Relaxed structures: P63/mmc PtSn(10-10) on R-3m LiCoO2(10-14)

2 cells of PtSn(10-10) on 3 of LiCoO2(10-14), with [0001] along [20-2-1]; the film is strained by +3.2% and +1.8% in the plane and −2.4% along its normal. The learned potential PET-MAD placed the film on the substrate, for up to three pairs of terminations. DFT then relaxed up to 6 Å on each side of the interface, with the rest of the substrate held and the rest of the film rigid, and the same atoms of each slab alone.

The interface (27 Co, 27 Li, 54 O, 16 Pt and 16 Sn atoms), relaxed in r2SCAN+rVV10:
140
Lattice="0 5.641 0 -8.4092 0 0 0 0 43.2" pbc="T T F"
Li -8.408 0.209 6.514
Li -5.605 0.209 6.514
Li -2.802 0.209 6.514
O -7.006 1.705 6.515
O -4.203 1.705 6.515
O -1.399 1.705 6.515
Co -8.408 2.945 6.619
Co -5.605 2.945 6.619
Co -2.802 2.945 6.619
O -7.006 4.269 6.632
O -4.203 4.269 6.632
O -1.4 4.269 6.632
O -5.606 3.083 8.444
O -2.803 3.083 8.444
O 0 3.083 8.444
Li -7.01 1.497 8.522
Li -4.207 1.497 8.522
Li -1.404 1.497 8.522
O -5.606 0.011 8.647
O -2.803 0.011 8.647
O 0.001 0.011 8.647
Co -7.008 4.366 8.552
Co -4.205 4.366 8.552
Co -1.401 4.366 8.552
O -7.008 4.445 10.478
O -4.205 4.445 10.478
O -1.401 4.445 10.478
Co -5.606 0.104 10.555
Co -2.803 0.104 10.555
Co 0 0.104 10.555
O -7.008 1.405 10.632
O -4.205 1.405 10.632
O -1.401 1.405 10.632
Li -5.606 2.925 10.555
Li -2.803 2.925 10.555
Li 0 2.925 10.555
O -5.606 0.197 12.466
O -2.803 0.197 12.466
O 0 0.197 12.466
Co -7.008 1.497 12.543
Co -4.205 1.497 12.543
Co -1.401 1.497 12.543
Li -7.008 4.318 12.543
Li -4.205 4.318 12.543
Li -1.401 4.318 12.543
O -5.606 2.798 12.62
O -2.803 2.798 12.62
O 0 2.798 12.62
Li -5.606 0.07 14.532
Li -2.803 0.07 14.532
Li 0 0.07 14.532
O -7.008 1.59 14.455
O -4.205 1.59 14.455
O -1.401 1.59 14.455
Co -5.606 2.89 14.532
Co -2.803 2.89 14.532
Co 0 2.89 14.532
O -7.008 4.191 14.608
O -4.205 4.191 14.608
O -1.401 4.191 14.608
O -5.606 2.983 16.443
O -2.803 2.983 16.443
O 0 2.983 16.443
Li -7.008 1.462 16.52
Li -4.205 1.462 16.52
Li -1.401 1.462 16.52
Co -7.008 4.283 16.52
Co -4.205 4.283 16.52
Co -1.401 4.283 16.52
O -5.606 5.584 16.597
O -2.803 5.584 16.597
O 0 5.584 16.597
O -7.006 4.375 18.431
O -4.206 4.375 18.431
O -1.401 4.381 18.425
Co -8.405 0.038 18.502
Co -5.606 0.031 18.518
Co -2.807 0.038 18.502
Li -8.398 2.847 18.492
Li -5.606 2.843 18.501
Li -2.814 2.847 18.492
O -6.998 1.333 18.595
O -4.214 1.333 18.595
O -1.401 1.334 18.554
O -8.405 0.136 20.399
O -5.606 0.114 20.439
O -2.806 0.136 20.399
Co -7 1.425 20.527
Co -4.212 1.425 20.527
Co -1.401 1.435 20.467
Li -7 4.228 20.527
Li -4.211 4.228 20.526
Li -1.401 4.216 20.468
O -8.383 2.708 20.58
O -2.829 2.708 20.58
O -5.606 2.718 20.668
O -1.401 1.469 22.338
O -7.019 1.477 22.437
O -4.192 1.476 22.437
O -1.401 4.068 22.405
Li -2.712 5.606 22.364
Li -0.091 5.606 22.364
Li -5.606 0.009 22.533
Co -2.746 2.757 22.514
Co -0.057 2.757 22.515
Co -5.606 2.744 22.621
O -7.04 4.095 22.662
O -4.171 4.095 22.662
Sn -7.617 4.074 24.698
Sn -3.592 4.074 24.697
Pt -1.4 2.61 25.232
Pt -1.4 5.443 25.466
Pt -5.605 2.599 25.551
Pt -5.604 5.502 25.686
Sn -7.794 1.25 26.476
Sn -3.415 1.25 26.476
Sn -1.4 3.968 27.74
Sn -5.604 3.988 27.91
Pt -7.729 2.578 28.873
Pt -3.479 2.578 28.873
Pt -7.732 5.41 28.862
Pt -3.477 5.41 28.862
Sn -5.604 1.153 29.978
Sn -1.4 1.153 29.978
Sn -7.706 3.974 31.219
Sn -3.502 3.974 31.219
Pt -5.605 2.565 32.323
Pt -1.4 2.565 32.323
Pt -5.606 5.382 32.324
Pt -1.401 5.382 32.324
Sn -7.706 1.155 33.416
Sn -3.502 1.155 33.416
Sn -5.606 3.975 34.681
Sn -1.402 3.975 34.681
Pt -7.71 2.583 35.719
Pt -3.505 2.583 35.719
Pt -7.71 5.37 35.717
Pt -3.506 5.37 35.717
Sn -5.606 1.157 36.672
Sn -1.401 1.157 36.672

The strained slab of P63/mmc PtSn(10-10) alone (16 Pt and 16 Sn atoms), relaxed in r2SCAN+rVV10:
32
Lattice="0 5.641 0 -8.4092 0 0 0 0 25.6" pbc="T T F"
Sn -7.707 3.99 6.734
Sn -3.502 3.99 6.734
Pt -5.605 2.585 7.753
Pt -1.4 2.585 7.753
Pt -5.605 5.394 7.753
Pt -1.4 5.394 7.753
Sn -7.707 1.169 8.676
Sn -3.502 1.169 8.676
Sn -5.604 3.989 10.039
Sn -1.4 3.989 10.039
Pt -7.707 2.57 11.075
Pt -3.502 2.57 11.075
Pt -7.707 5.409 11.075
Pt -3.502 5.409 11.075
Sn -5.604 1.168 12.18
Sn -1.4 1.168 12.18
Sn -7.706 3.989 13.421
Sn -3.502 3.989 13.421
Pt -5.605 2.581 14.525
Pt -1.4 2.581 14.525
Pt -5.606 5.398 14.527
Pt -1.401 5.398 14.527
Sn -7.706 1.171 15.618
Sn -3.502 1.171 15.618
Sn -5.606 3.991 16.883
Sn -1.402 3.991 16.883
Pt -7.71 2.599 17.921
Pt -3.505 2.599 17.921
Pt -7.71 5.386 17.919
Pt -3.506 5.386 17.919
Sn -5.606 1.173 18.875
Sn -1.401 1.173 18.875
